Relaxed structures: Pnma BaI2(100) on I41/a CaMoO4(001)

1 cell of BaI2(100) on 2 of CaMoO4(001), with [010] along [100]; the film is strained by −1.4% and −2.6% in the plane and +2.2% along its normal. The learned potential PET-MAD placed the film on the substrate, for up to three pairs of terminations. DFT then relaxed up to 6 Å on each side of the interface, with the rest of the substrate held and the rest of the film rigid, and the same atoms of each slab alone.

The interface (10 Ba, 14 Ca, 20 I, 14 Mo and 56 O atoms), relaxed in r2SCAN+rVV10:
114
Lattice="5.2092 0 0 0 10.4184 0 0 0 56" pbc="T T F"
O 4.327 1.164 6.955
O 0.876 4.057 6.954
O 4.327 6.373 6.955
O 0.876 9.266 6.954
Mo 5.205 0.004 7.929
Mo 5.205 5.213 7.929
Ca 2.602 2.605 7.982
Ca 2.602 7.814 7.982
O 1.283 0.893 8.832
O 3.923 4.317 8.831
O 1.283 6.103 8.832
O 3.923 9.527 8.831
O 3.955 1.758 9.767
O 1.255 3.451 9.77
O 3.955 6.967 9.767
O 1.255 8.66 9.77
Ca 2.603 0 10.705
Mo 0 2.604 10.71
Ca 2.603 5.21 10.705
Mo 0 7.814 10.71
O 0.802 1.357 11.682
O 4.406 3.852 11.681
O 0.802 6.566 11.682
O 4.406 9.061 11.681
O 3.404 1.343 12.591
O 1.805 3.866 12.591
O 3.404 6.552 12.591
O 1.805 9.076 12.591
Ca 0 0 13.559
Mo 2.605 2.605 13.559
Ca 0 5.209 13.559
Mo 2.605 7.814 13.559
O 1.343 1.805 14.527
O 3.866 3.404 14.527
O 1.343 7.015 14.527
O 3.866 8.613 14.527
O 3.866 0.799 15.417
O 1.343 4.41 15.417
O 3.866 6.008 15.417
O 1.343 9.619 15.417
Mo 2.605 0 16.385
Ca 0 2.605 16.385
Mo 2.605 5.209 16.385
Ca 0 7.814 16.385
O 1.805 1.262 17.353
O 3.404 3.947 17.353
O 1.805 6.471 17.353
O 3.404 9.156 17.353
O 4.41 1.262 18.243
O 0.799 3.947 18.243
O 4.41 6.471 18.243
O 0.799 9.156 18.243
Mo 0 0 19.211
Ca 2.605 2.605 19.211
Mo 0 5.209 19.211
Ca 2.605 7.814 19.211
O 1.262 0.799 20.179
O 3.947 4.41 20.179
O 1.262 6.008 20.179
O 3.947 9.619 20.179
O 3.998 6.991 21.04
O 1.225 8.622 21.033
O 3.934 1.817 21.096
O 1.274 3.405 21.112
Ca 2.582 0.022 22.042
Mo 0.006 7.812 22.031
Mo 5.206 2.605 22.055
Ca 2.634 5.172 22.065
O 4.314 9.059 22.93
O 0.808 1.369 23.026
O 0.909 6.573 22.976
O 4.442 3.851 23.06
O 3.54 6.513 23.772
O 1.641 9.102 23.765
O 3.407 1.269 23.994
O 1.856 3.919 24.168
Mo 2.591 7.812 24.616
Ca 0.06 5.303 24.776
Ca 5.169 10.379 24.809
Mo 2.549 2.481 25.01
O 3.728 8.691 25.574
O 1.491 7.02 25.715
O 1.27 1.655 25.871
O 3.702 3.045 26.203
I 4.38 6.007 27.675
I 4.648 10.045 28.112
Ba 4.349 2.811 29.005
Ba 1.902 7.899 29.198
I 1.779 4.581 30.18
I 1.947 0.46 31.162
I 4.482 7.4 31.705
I 4.473 3.226 32.703
Ba 1.867 5.206 33.709
Ba 4.472 10.415 33.701
I 1.868 8.434 34.707
I 1.868 2.196 35.715
I 4.471 5.663 36.238
I 4.47 9.847 37.253
Ba 4.471 2.657 38.246
Ba 1.866 7.866 38.258
I 1.865 4.637 39.252
I 1.866 0.457 40.27
I 4.472 7.408 40.787
I 4.473 3.226 41.799
Ba 1.867 5.206 42.805
Ba 4.472 10.415 42.796
I 1.868 8.434 43.802
I 1.865 2.255 44.853
I 4.47 5.664 45.487
I 4.47 9.8 46.317
Ba 1.866 7.827 47.213
Ba 4.462 2.62 47.55
I 1.852 4.764 48.808
I 1.871 0.64 49.066

The strained slab of Pnma BaI2(100) alone (10 Ba and 20 I atoms), relaxed in r2SCAN+rVV10:
30
Lattice="5.2092 0 0 0 10.4184 0 0 0 35.84" pbc="T T F"
I 4.52 5.768 7.112
I 4.522 9.961 7.395
Ba 1.918 7.779 8.605
Ba 4.519 2.597 8.961
I 1.915 4.552 9.859
I 1.917 0.408 10.711
I 4.521 7.403 11.325
I 4.521 3.179 12.372
Ba 1.915 5.159 13.378
Ba 4.519 10.368 13.37
I 1.916 8.387 14.376
I 1.916 2.149 15.384
I 4.519 5.616 15.907
I 4.517 9.8 16.922
Ba 4.519 2.611 17.915
Ba 1.914 7.819 17.927
I 1.913 4.59 18.921
I 1.913 0.41 19.938
I 4.519 7.361 20.456
I 4.521 3.179 21.468
Ba 1.915 5.159 22.474
Ba 4.519 10.368 22.465
I 1.916 8.387 23.471
I 1.913 2.208 24.522
I 4.517 5.618 25.156
I 4.518 9.753 25.986
Ba 1.914 7.78 26.882
Ba 4.51 2.573 27.219
I 1.899 4.717 28.476
I 1.919 0.593 28.734

The interface (10 Ba, 14 Ca, 20 I, 14 Mo and 56 O atoms), relaxed in r2SCAN+rVV10:
114
Lattice="5.2092 0 0 0 10.4184 0 0 0 57.6" pbc="T T F"
O 4.327 1.164 7.148
O 0.876 4.057 7.146
O 4.327 6.373 7.148
O 0.876 9.266 7.146
Mo 5.205 0.004 8.122
Mo 5.205 5.213 8.122
Ca 2.602 2.605 8.175
Ca 2.602 7.814 8.175
O 1.283 0.893 9.025
O 3.923 4.317 9.024
O 1.283 6.103 9.025
O 3.923 9.527 9.024
O 3.955 1.758 9.96
O 1.255 3.451 9.963
O 3.955 6.967 9.96
O 1.255 8.66 9.963
Ca 2.603 0 10.898
Mo 0 2.604 10.903
Ca 2.603 5.21 10.898
Mo 0 7.814 10.903
O 0.802 1.357 11.875
O 4.406 3.852 11.874
O 0.802 6.566 11.875
O 4.406 9.061 11.874
O 3.404 1.343 12.784
O 1.805 3.866 12.784
O 3.404 6.552 12.784
O 1.805 9.076 12.784
Ca 0 0 13.752
Mo 2.605 2.605 13.752
Ca 0 5.209 13.752
Mo 2.605 7.814 13.752
O 1.343 1.805 14.72
O 3.866 3.404 14.72
O 1.343 7.015 14.72
O 3.866 8.613 14.72
O 3.866 0.799 15.61
O 1.343 4.41 15.61
O 3.866 6.008 15.61
O 1.343 9.619 15.61
Mo 2.605 0 16.578
Ca 0 2.605 16.578
Mo 2.605 5.209 16.578
Ca 0 7.814 16.578
O 1.805 1.262 17.546
O 3.404 3.947 17.546
O 1.805 6.471 17.546
O 3.404 9.156 17.546
O 4.41 1.262 18.436
O 0.799 3.947 18.436
O 4.41 6.471 18.436
O 0.799 9.156 18.436
Mo 0 0 19.404
Ca 2.605 2.605 19.404
Mo 0 5.209 19.404
Ca 2.605 7.814 19.404
O 1.262 0.799 20.372
O 3.947 4.41 20.372
O 1.262 6.008 20.372
O 3.947 9.619 20.372
O 3.977 7.017 21.25
O 3.953 1.793 21.291
O 1.242 3.402 21.261
O 1.246 8.621 21.275
Mo 0.006 2.595 22.244
Ca 2.608 5.208 22.218
Mo 5.207 7.818 22.245
Ca 2.599 10.414 22.269
O 0.831 1.344 23.205
O 4.356 3.825 23.204
O 0.861 6.567 23.179
O 4.363 9.082 23.179
O 3.519 6.525 24.009
O 1.734 3.922 24.053
O 1.7 9.064 24.116
O 3.453 1.296 24.211
Ca 5.202 5.207 24.945
Mo 2.602 2.67 25.023
Mo 2.597 7.745 24.969
Ca 0.005 10.397 24.999
O 1.509 6.776 25.948
O 3.783 8.569 25.948
O 1.379 1.941 26.027
O 3.747 3.551 26.023
I 1.194 9.559 27.952
I 3.96 6.201 28.621
Ba 3.823 9.515 30.051
Ba 1.349 4.73 30.151
I 1.262 1.481 30.981
I 1.281 7.653 32.024
I 3.908 4.204 32.619
I 3.886 0.01 33.562
Ba 1.28 1.99 34.568
Ba 3.884 7.199 34.56
I 1.281 5.218 35.566
I 1.281 9.398 36.574
I 3.884 2.447 37.097
I 3.883 6.631 38.112
Ba 1.279 4.651 39.117
Ba 3.884 9.86 39.105
I 1.278 1.421 40.111
I 1.278 7.659 41.129
I 3.884 4.192 41.646
I 3.886 0.01 42.658
Ba 1.28 1.99 43.664
Ba 3.884 7.199 43.655
I 1.281 5.218 44.661
I 1.284 9.371 45.554
I 3.886 2.463 46.189
I 3.883 6.647 47.316
Ba 3.889 9.936 47.933
Ba 1.287 4.289 48.312
I 1.286 0.886 49.602
I 3.891 4.267 50.466

The strained slab of Pnma BaI2(100) alone (10 Ba and 20 I atoms), relaxed in r2SCAN+rVV10:
30
Lattice="5.2092 0 0 0 10.4184 0 0 0 35.84" pbc="T T F"
I 1.284 9.178 6.577
I 3.89 5.972 7.45
Ba 3.888 9.435 8.698
Ba 1.283 4.717 9.147
I 1.275 1.394 9.617
I 1.28 7.67 10.867
I 3.886 4.111 11.508
I 3.885 10.411 12.359
Ba 1.278 1.972 13.365
Ba 3.883 7.182 13.357
I 1.28 5.2 14.362
I 1.28 9.381 15.371
I 3.883 2.43 15.893
I 3.881 6.613 16.909
Ba 1.278 4.633 17.913
Ba 3.883 9.843 17.902
I 1.277 1.404 18.908
I 1.277 7.642 19.925
I 3.883 4.175 20.443
I 3.885 10.411 21.454
Ba 1.278 1.972 22.46
Ba 3.883 7.182 22.452
I 1.28 5.2 23.458
I 1.282 9.354 24.351
I 3.885 2.445 24.985
I 3.882 6.629 26.113
Ba 3.888 9.918 26.73
Ba 1.286 4.271 27.109
I 1.284 0.868 28.398
I 3.889 4.249 29.263
